Relaxed surfaces of NiSi (Pm-3m)

Miller indices refer to the conventional cell with roughly a = 2.8 Å. A slab's termination, or an adsorbate's site, needn't be the most stable one. Unless it was free, the lattice is the bulk crystal's, which may come from another functional.

A (100) slab with C added as an adsorbate (1 C, 24 Ni and 24 Si atoms), relaxed in r2SCAN with the first 27 atoms held:
49
Lattice="2.7996 5.5991 0 -5.5991 5.5991 0 0 0 25.1782" pbc="T T F"
Ni -0.014 0.887 6.532
Ni -2.814 6.486 6.532
Ni -0.014 6.486 6.532
Si -1.414 2.56 6.728
Si -4.214 4.812 6.728
Si -1.414 4.812 6.728
Si 1.385 4.812 6.728
Si -4.214 8.16 6.728
Si -1.414 8.16 6.728
Ni -0.014 2.34 8.721
Ni -2.814 5.032 8.721
Ni -0.014 5.032 8.721
Ni -2.814 7.939 8.721
Ni -0.014 7.939 8.721
Ni -2.814 10.632 8.721
Si -4.214 6.486 9.917
Si -1.414 6.486 9.917
Si 1.385 6.486 9.917
Si -1.414 3.686 9.984
Si 1.385 3.686 9.984
Si -1.414 9.285 9.984
Ni -0.014 2.286 11.354
Ni -2.814 5.086 11.354
Ni -0.014 5.086 11.354
Ni -2.814 7.885 11.354
Ni -0.014 7.885 11.354
Ni -2.814 10.685 11.354
Si -1.422 6.521 12.623
Si -1.33 3.657 12.815
Si 1.421 6.503 12.771
Si -1.427 9.36 12.759
Si -4.499 6.929 13.188
Ni -2.913 5.309 13.79
Ni -0.01 7.894 13.924
Ni -0.119 5.225 13.979
Ni -2.881 10.651 14.017
Ni -2.585 7.899 14.061
Si 1.062 3.366 14.52
Ni -0.583 1.719 15.046
Ni -1.144 9.421 15.544
Si -2.219 5.256 15.934
Ni -0.413 3.994 16.114
Si 0.947 5.659 16.066
Si -5.012 5.59 16.282
Si -2.139 7.552 16.367
Si 0.302 7.933 16.375
Ni -3.457 9.302 16.529
Si 0.757 2.112 17.184
C -0.968 2.642 17.248

A (100) slab with C added as an adsorbate (1 C, 24 Ni and 24 Si atoms), relaxed in r2SCAN with the first 27 atoms held:
49
Lattice="2.7996 5.5991 0 -5.5991 5.5991 0 0 0 25.1782" pbc="T T F"
Ni -0.014 0.887 6.532
Ni -2.814 6.486 6.532
Ni -0.014 6.486 6.532
Si -1.414 2.56 6.728
Si -4.214 4.812 6.728
Si -1.414 4.812 6.728
Si 1.385 4.812 6.728
Si -4.214 8.16 6.728
Si -1.414 8.16 6.728
Ni -0.014 2.34 8.721
Ni -2.814 5.032 8.721
Ni -0.014 5.032 8.721
Ni -2.814 7.939 8.721
Ni -0.014 7.939 8.721
Ni -2.814 10.632 8.721
Si -4.214 6.486 9.917
Si -1.414 6.486 9.917
Si 1.385 6.486 9.917
Si -1.414 3.686 9.984
Si 1.385 3.686 9.984
Si -1.414 9.285 9.984
Ni -0.014 2.286 11.354
Ni -2.814 5.086 11.354
Ni -0.014 5.086 11.354
Ni -2.814 7.885 11.354
Ni -0.014 7.885 11.354
Ni -2.814 10.685 11.354
Si -1.393 3.702 12.749
Si -1.424 6.529 12.748
Si 1.421 6.466 12.737
Si 1.379 3.682 12.777
Si -4.238 6.47 12.753
Si -1.431 9.255 12.785
Ni -0.017 2.265 14.004
Ni -2.812 5.125 13.968
Ni -0.004 5.137 13.967
Ni 0.067 7.859 13.971
Ni -2.892 7.841 14.059
Ni -2.819 10.666 14.051
Si -1.413 5.297 15.881
Si -1.328 7.542 15.919
Si -1.427 1.956 15.95
Si 1.251 5.233 15.981
Si -4.067 5.503 15.959
Si -4.343 7.789 15.997
Ni -2.847 3.675 16.251
Ni -2.554 9.334 16.259
Ni -0.362 3.658 16.905
C 1.433 3.719 17.123

A (100) slab with O added as an adsorbate (24 Ni, 1 O and 24 Si atoms), relaxed in r2SCAN with the first 27 atoms held:
49
Lattice="2.7996 5.5991 0 -5.5991 5.5991 0 0 0 25.1782" pbc="T T F"
Ni -0.014 0.887 6.532
Ni -2.814 6.486 6.532
Ni -0.014 6.486 6.532
Si -1.414 2.56 6.728
Si -4.214 4.812 6.728
Si -1.414 4.812 6.728
Si 1.385 4.812 6.728
Si -4.214 8.16 6.728
Si -1.414 8.16 6.728
Ni -0.014 2.34 8.721
Ni -2.814 5.032 8.721
Ni -0.014 5.032 8.721
Ni -2.814 7.939 8.721
Ni -0.014 7.939 8.721
Ni -2.814 10.632 8.721
Si -4.214 6.486 9.917
Si -1.414 6.486 9.917
Si 1.385 6.486 9.917
Si -1.414 3.686 9.984
Si 1.385 3.686 9.984
Si -1.414 9.285 9.984
Ni -0.014 2.286 11.354
Ni -2.814 5.086 11.354
Ni -0.014 5.086 11.354
Ni -2.814 7.885 11.354
Ni -0.014 7.885 11.354
Ni -2.814 10.685 11.354
Si -1.455 6.443 12.67
Si -1.414 9.342 12.694
Si -4.224 6.481 12.792
Si 1.151 3.55 12.957
Si 1.559 6.813 12.979
Ni 0.054 5.325 13.946
Ni -2.763 7.908 13.915
Ni -0.226 7.913 13.934
Ni -2.748 5.065 14.015
Ni -2.912 10.643 13.952
Si -1.096 3.366 14.308
Ni 0.465 1.708 14.797
Si -4.249 5.218 15.945
Si -1.31 5.605 15.932
Si 1.434 5.585 15.887
Si -1.405 7.91 15.953
Ni -2.461 3.697 16.146
Ni 0.046 3.819 16.118
Ni -3.161 9.199 16.086
Si -1.16 2.052 16.937
Si -4.266 7.474 16.986
O 0.042 1.751 18.091

A (100) slab (24 Ni and 24 Si atoms), relaxed in r2SCAN with the first 27 atoms held:
48
Lattice="2.7996 5.5991 0 -5.5991 5.5991 0 0 0 25.1782" pbc="T T F"
Ni -0.014 0.887 6.532
Ni -2.814 6.486 6.532
Ni -0.014 6.486 6.532
Si -1.414 2.56 6.728
Si -4.214 4.812 6.728
Si -1.414 4.812 6.728
Si 1.385 4.812 6.728
Si -4.214 8.16 6.728
Si -1.414 8.16 6.728
Ni -0.014 2.34 8.721
Ni -2.814 5.032 8.721
Ni -0.014 5.032 8.721
Ni -2.814 7.939 8.721
Ni -0.014 7.939 8.721
Ni -2.814 10.632 8.721
Si -4.214 6.486 9.917
Si -1.414 6.486 9.917
Si 1.385 6.486 9.917
Si -1.414 3.686 9.984
Si 1.385 3.686 9.984
Si -1.414 9.285 9.984
Ni -0.014 2.286 11.354
Ni -2.814 5.086 11.354
Ni -0.014 5.086 11.354
Ni -2.814 7.885 11.354
Ni -0.014 7.885 11.354
Ni -2.814 10.685 11.354
Si -1.446 6.461 12.665
Si -1.412 9.347 12.723
Si -4.218 6.471 12.753
Si 1.123 3.557 12.952
Si 1.509 6.824 12.955
Ni -2.785 7.923 13.946
Ni -2.953 10.661 13.919
Ni -2.725 5.109 14.007
Ni 0.025 5.321 13.984
Ni -0.261 7.907 13.997
Si -1.154 3.403 14.389
Ni 0.418 1.8 14.637
Si 1.443 5.677 15.847
Si -4.254 5.392 15.885
Si -1.342 5.656 15.922
Si -1.454 7.941 16.013
Ni -2.542 3.777 16.171
Ni 0.057 3.897 16.232
Ni -3.078 9.381 16.173
Si -1.179 2.137 16.85
Si -4.237 7.612 16.781

A (211) slab with C added as an adsorbate (1 C, 16 Ni and 16 Si atoms), relaxed in r2SCAN with the first 16 atoms held:
33
Lattice="3.9592 4.849 0 -3.9592 4.849 0 0 0 21.9804" pbc="T T F"
Si 0 2.67 5.8
Si 0 7.519 5.8
Ni 0 0.246 6.108
Ni 0 5.095 6.108
Si -1.98 6.075 6.663
Si 1.98 6.075 6.663
Ni -1.98 3.594 6.931
Ni 1.98 3.594 6.931
Si 0 4.097 8.139
Si 0 8.946 8.139
Ni 0 1.709 8.247
Ni 0 6.558 8.247
Si -1.98 2.611 9.094
Si 1.98 2.611 9.094
Ni -1.98 5.058 9.055
Ni 1.98 5.058 9.055
Si 0.064 0.761 10.423
Ni 0.112 3.15 10.375
Si -0.08 5.556 10.438
Ni -0.114 7.91 10.422
Ni 1.93 6.484 11.134
Si -1.936 4.013 11.282
Si 2.008 4.09 11.406
Ni -2.069 6.398 11.774
Ni 0.164 9.474 12.506
Ni -0.012 4.505 12.643
Si 0.09 6.936 12.732
Ni -1.883 2.954 13.347
Si 0.162 2.101 13.537
Ni 2.3 3.31 13.561
Si 1.998 5.542 13.582
Si -1.882 5.095 13.87
C -2.301 6.722 14.551

A (211) slab with C added as an adsorbate (1 C, 16 Ni and 16 Si atoms), relaxed in r2SCAN with the first 16 atoms held:
33
Lattice="3.9592 4.849 0 -3.9592 4.849 0 0 0 21.9804" pbc="T T F"
Si 0 2.67 5.8
Si 0 7.519 5.8
Ni 0 0.246 6.108
Ni 0 5.095 6.108
Si -1.98 6.075 6.663
Si 1.98 6.075 6.663
Ni -1.98 3.594 6.931
Ni 1.98 3.594 6.931
Si 0 4.097 8.139
Si 0 8.946 8.139
Ni 0 1.709 8.247
Ni 0 6.558 8.247
Si -1.98 2.611 9.094
Si 1.98 2.611 9.094
Ni -1.98 5.058 9.055
Ni 1.98 5.058 9.055
Ni -0.01 3.237 10.304
Si 0.13 0.824 10.403
Ni -0.113 8.007 10.354
Si -0.07 5.627 10.54
Ni 2.024 6.455 11.159
Si 1.914 4.07 11.335
Si -2.047 3.954 11.364
Ni -1.915 6.325 11.821
Ni -0.014 9.651 12.485
Ni -0.176 4.452 12.689
Ni -2.119 2.874 13.453
Ni 2.039 3.416 13.469
Si 1.9 5.57 13.472
Si 0.13 2.119 13.55
Si -0.277 6.734 13.589
Si -2.131 4.971 13.883
C -2.082 6.692 14.46

A (211) slab with O added as an adsorbate (16 Ni, 1 O and 16 Si atoms), relaxed in r2SCAN with the first 16 atoms held:
33
Lattice="3.9592 4.849 0 -3.9592 4.849 0 0 0 21.9804" pbc="T T F"
Si 0 2.67 5.8
Si 0 7.519 5.8
Ni 0 0.246 6.108
Ni 0 5.095 6.108
Si -1.98 6.075 6.663
Si 1.98 6.075 6.663
Ni -1.98 3.594 6.931
Ni 1.98 3.594 6.931
Si 0 4.097 8.139
Si 0 8.946 8.139
Ni 0 1.709 8.247
Ni 0 6.558 8.247
Si -1.98 2.611 9.094
Si 1.98 2.611 9.094
Ni -1.98 5.058 9.055
Ni 1.98 5.058 9.055
Ni -0.076 3.146 10.347
Si -0.016 0.687 10.367
Si 0.053 5.513 10.435
Ni 0.032 7.883 10.449
Ni -1.945 6.409 11.176
Si 1.857 3.938 11.349
Si -2.026 4.041 11.359
Ni 2.091 6.37 11.526
Ni 3.716 4.652 12.491
Si -0.166 6.764 12.756
Ni -0.146 4.326 12.875
Ni 1.834 2.911 13.407
Ni -2.377 3.198 13.386
Si -0.298 2.026 13.493
Si -2.15 5.453 13.615
Si 1.788 5.212 13.68
O 2.497 6.391 14.696

A (211) slab with O added as an adsorbate (16 Ni, 1 O and 16 Si atoms), relaxed in r2SCAN with the first 16 atoms held:
33
Lattice="3.9592 4.849 0 -3.9592 4.849 0 0 0 21.9804" pbc="T T F"
Si 0 2.67 5.8
Si 0 7.519 5.8
Ni 0 0.246 6.108
Ni 0 5.095 6.108
Si -1.98 6.075 6.663
Si 1.98 6.075 6.663
Ni -1.98 3.594 6.931
Ni 1.98 3.594 6.931
Si 0 4.097 8.139
Si 0 8.946 8.139
Ni 0 1.709 8.247
Ni 0 6.558 8.247
Si -1.98 2.611 9.094
Si 1.98 2.611 9.094
Ni -1.98 5.058 9.055
Ni 1.98 5.058 9.055
Si 0.027 0.668 10.394
Ni 0.097 3.061 10.445
Si -0.027 5.517 10.394
Ni -0.097 7.91 10.445
Ni 1.98 6.463 11.178
Si -1.98 3.949 11.28
Si 1.98 4.074 11.426
Ni -1.98 6.262 11.589
Ni -0.127 4.586 12.598
Ni 0.127 9.435 12.598
Si -0.023 2.138 12.733
Si 0.023 6.987 12.733
Ni -1.98 3.011 13.402
Ni 1.98 3.179 13.491
Si 1.98 5.507 13.662
Si -1.98 5.246 13.871
O -1.98 6.524 14.823
